Relaxed point defects in Sr2NiRh (Amm2)

Each is one defect in a periodic cell, named by the atoms that it adds and removes. Nearby atoms may have rearranged, and its site needn't be the most stable one. Unless it was free, the lattice is the bulk crystal's, which may come from another functional.

One Sr vacancy (Ni12Rh12Sr23, net moment 0.1 μB), relaxed in r2SCAN:
47
Lattice="0 -9.2807 0 0 4.6404 -10.5154 13.0559 0 0" pbc="T T T"
Rh 2.176 -2.357 -10.161
Rh 2.176 2.358 -10.158
Rh 6.541 -2.319 -10.1
Rh 10.867 -2.319 -10.1
Rh 6.54 2.323 -10.1
Rh 10.868 2.323 -10.1
Sr 0.147 -0.001 -9.294
Sr 4.205 -0.001 -9.294
Sr 0.09 -4.641 -8.955
Sr 4.262 -4.641 -8.955
Sr 8.704 -4.639 -8.959
Sr 8.704 0 -8.959
Sr 2.176 -2.196 -6.817
Sr 2.176 2.194 -6.815
Sr 6.448 -2.271 -6.75
Sr 10.96 -2.271 -6.75
Sr 6.448 2.271 -6.75
Sr 10.96 2.271 -6.75
Ni 4.411 -4.642 -5.785
Ni 12.997 -4.642 -5.785
Ni 8.704 -0.001 -5.667
Ni 8.704 -4.642 -5.638
Ni 0.011 -0.001 -5.513
Ni 4.341 -0.001 -5.513
Rh 2.176 -4.64 -5.21
Rh 6.523 -4.638 -4.833
Rh 10.885 -4.638 -4.833
Rh 6.546 0.002 -4.787
Rh 10.862 0.002 -4.787
Rh 2.176 0 -4.694
Sr 8.704 -6.98 -3.736
Sr 8.704 -2.3 -3.737
Sr 0.154 -6.788 -3.622
Sr 4.198 -6.788 -3.622
Sr 0.153 -2.492 -3.624
Sr 4.199 -2.492 -3.624
Sr 6.604 -4.64 -1.515
Sr 10.804 -4.64 -1.515
Sr 2.176 -0.001 -1.509
Sr 6.475 0 -1.531
Sr 10.933 0 -1.531
Ni 4.376 -7.065 -0.41
Ni 13.032 -7.065 -0.41
Ni 8.704 -6.955 -0.419
Ni 8.704 -2.326 -0.418
Ni 4.375 -2.22 -0.411
Ni 13.033 -2.22 -0.411
